Relaxed structures from a DFT study of the aqueous equilibrium [Al(H2O)6]³⁺ + SO3²⁻ ⇌ [Al(SO3)(H2O)5]⁺ + H2O; ligand, in any protonation state: sulfite

They can include metastable forms and fragments. Learned potentials proposed many of the starting structures.

A dissolved species (1 Al, 10 H, 8 O and 1 S atoms, charge +1, singlet), relaxed in B3LYP-D4 in a continuum of water:
20
pbc="F F F"
Al -0.227 -0.023 0.216
O 2.778 -0.804 -1.108
S 1.648 -1.735 -1.546
O 0.564 -1.557 -0.38
O 0.97 -1.081 -2.749
O -1.025 1.602 0.886
O -2.013 -0.791 0.284
O -0.026 -0.648 2.039
O -0.638 0.526 -1.574
O 1.457 0.902 0.259
H -1.949 1.598 1.189
H -0.533 2.218 1.455
H -2.189 -1.508 0.917
H -2.44 -1.036 -0.554
H 0.683 -1.287 2.227
H -0.061 -0.026 2.786
H -0.596 1.469 -1.805
H -0.046 0.002 -2.22
H 2.139 0.355 -0.274
H 1.505 1.823 -0.047

A dissolved species (1 Al, 10 H, 8 O and 1 S atoms, charge +1, singlet), relaxed in B3LYP-D4 in a continuum of water:
20
pbc="F F F"
Al 0.015 -0.206 0.236
O 1.185 1.156 -0.325
S 1.057 2.074 -1.578
O -0.27 2.761 -1.446
O 0.862 0.982 -2.752
O -0.308 -0.831 -1.44
O -1.115 -1.579 1.013
O 1.554 -1.345 0.607
O -1.471 1.045 0.17
O 0.236 0.393 2.093
H 1.118 0.341 2.498
H -2.343 0.695 -0.078
H -1.794 -1.997 0.458
H 1.425 -2.307 0.667
H 0.016 -1.719 -1.644
H -1.261 1.806 -0.444
H -1.476 -1.493 1.912
H 2.356 -1.197 0.078
H -0.133 1.261 2.328
H 0.347 0.161 -2.354

A dissolved species (1 Al, 8 H, 7 O and 1 S atoms, charge +1, singlet), relaxed in B3LYP-D4 in a continuum of water:
17
pbc="F F F"
Al -0.081 -0.068 0.032
O 0.797 -1.501 -0.819
S -0.201 -1.558 -2.065
O -1.226 -0.538 -1.375
O 0.456 -0.804 -3.169
O 0.787 1.262 -1.137
O 1.309 0.177 1.315
O -1.055 1.416 0.725
O -1.046 -1.141 1.333
H 1.641 1.641 -0.865
H 1.123 0.551 2.194
H -1.195 2.212 0.184
H -0.552 -1.705 1.952
H 0.901 0.923 -2.051
H -1.814 -1.654 1.029
H 1.992 -0.507 1.423
H -1.836 1.294 1.292

A dissolved species (1 Al, 10 H, 8 O and 1 S atoms, charge +1, singlet), relaxed in B3LYP-D4 in a continuum of water:
20
pbc="F F F"
Al -0.301 0.093 -0.045
O 1.766 -2.431 0.843
S 1.764 -2.122 -0.654
O 0.349 -1.406 -0.869
O 2.763 -0.987 -0.874
O -1.008 1.71 0.743
O -2.056 -0.678 0.272
O 0.238 -0.559 1.67
O -1.009 0.711 -1.734
O 1.354 1.056 -0.254
H -1.839 1.681 1.246
H -0.416 2.338 1.191
H -2.133 -1.388 0.933
H -2.594 -0.941 -0.494
H 0.601 0.061 2.324
H 0.9 -1.331 1.547
H -1.22 1.649 -1.878
H -0.612 0.369 -2.553
H 2.069 0.378 -0.531
H 1.384 1.796 -0.882

A dissolved species with 12 outer waters (1 Al, 34 H, 20 O and 1 S atoms, charge +1, singlet), relaxed in B3LYP-D4 in a continuum of water:
56
pbc="F F F"
Al -0.247 0.154 0.246
O 0.897 1.45 -0.52
S 0.837 2.219 -1.914
O -0.525 2.911 -1.88
O 0.711 1.091 -2.94
O -0.396 -0.777 -1.474
O -1.452 -1.125 0.98
O 1.229 -0.924 0.767
O -1.759 1.233 -0.23
O -0.181 1.028 1.946
H 0.698 1.06 2.428
H -2.624 0.801 -0.496
H -1.569 -2.053 0.643
H 1.102 -1.911 0.782
H 0.195 -1.585 -1.621
H -1.529 1.936 -0.894
H -1.6 -1.126 1.964
H 2.146 -0.761 0.382
H -0.592 1.943 2.036
H -0.093 -0.139 -2.186
O 0.915 -3.578 0.578
H 1.201 -4.202 1.262
H -0.041 -3.749 0.422
O 2.144 1.245 3.198
H 2.527 0.387 3.438
H 2.667 1.554 2.418
O 3.201 2.025 0.815
H 3.516 2.926 0.645
H 2.34 1.936 0.335
O -2.744 -2.098 -2.076
H -2.844 -2.332 -3.011
H -1.906 -1.581 -2.013
O 1.199 -2.766 -2.077
H 1.944 -2.183 -2.344
H 1.433 -3.157 -1.213
O 2.844 -0.662 -2.838
H 3.425 -0.589 -3.61
H 2.127 0.007 -2.967
O -0.688 4.86 0.037
H -0.647 4.207 -0.705
H -1.367 5.501 -0.222
O -4.029 0.028 -0.879
H -4.581 0.534 -1.494
H -3.725 -0.761 -1.387
O -1.796 -3.6 -0.001
H -2.212 -3.283 -0.838
H -2.471 -4.121 0.46
O -1.731 -0.759 3.607
H -1.226 -1.356 4.18
H -1.144 0.006 3.458
O -1.205 3.423 2.278
H -1.07 3.972 1.461
H -2.166 3.372 2.395
O 3.639 -0.528 -0.208
H 3.753 0.409 0.056
H 3.47 -0.512 -1.179

A dissolved species with 12 outer waters (1 Al, 34 H, 20 O and 1 S atoms, charge +1, singlet), relaxed in B3LYP-D4 in a continuum of water:
56
pbc="F F F"
Al -0.653 -0.324 0.003
O 1.765 -2.335 1.429
S 1.762 -2.382 -0.093
O 0.311 -1.867 -0.486
O 2.675 -1.238 -0.568
O -1.578 1.244 0.578
O -2.301 -1.269 0.072
O -0.327 -0.778 1.889
O -1.04 0.109 -1.81
O 0.971 0.705 -0.013
H -2.415 1.117 1.116
H -1.079 1.984 1.017
H -2.638 -1.615 0.93
H -2.663 -1.823 -0.688
H -0.014 -0.025 2.465
H 0.418 -1.441 1.913
H -1.115 1.083 -2.034
H -0.529 -0.306 -2.562
H 1.762 0.179 -0.303
H 1.032 1.637 -0.351
O -0.153 3.146 1.837
H -0.631 3.794 2.376
H 0.295 2.528 2.467
O 0.851 1.133 3.348
H 0.694 1.143 4.304
H 1.74 0.693 3.217
O -2.85 -1.674 2.687
H -3.065 -2.448 3.229
H -1.887 -1.524 2.771
O 4.631 0.28 0.653
H 3.98 -0.285 0.175
H 4.532 1.16 0.26
O -0.658 -3.256 -2.677
H -0.383 -2.578 -3.33
H -0.324 -2.866 -1.836
O -3.19 -2.734 -1.907
H -2.314 -2.967 -2.318
H -3.653 -2.198 -2.569
O 2.897 -0.81 -3.252
H 2.859 -0.963 -2.275
H 3.291 0.069 -3.356
O 0.279 -0.926 -3.886
H 0.1 -0.478 -4.726
H 1.259 -0.847 -3.728
O -3.708 0.907 2.123
H -3.58 -0.02 2.424
H -4.55 0.904 1.642
O 3.058 -0.305 2.881
H 2.629 -1.05 2.402
H 3.68 0.056 2.209
O -1.081 2.679 -2.442
H -0.398 3.035 -1.826
H -1.901 3.142 -2.21
O 0.903 3.295 -0.646
H 1.7 3.825 -0.798
H 0.601 3.487 0.274
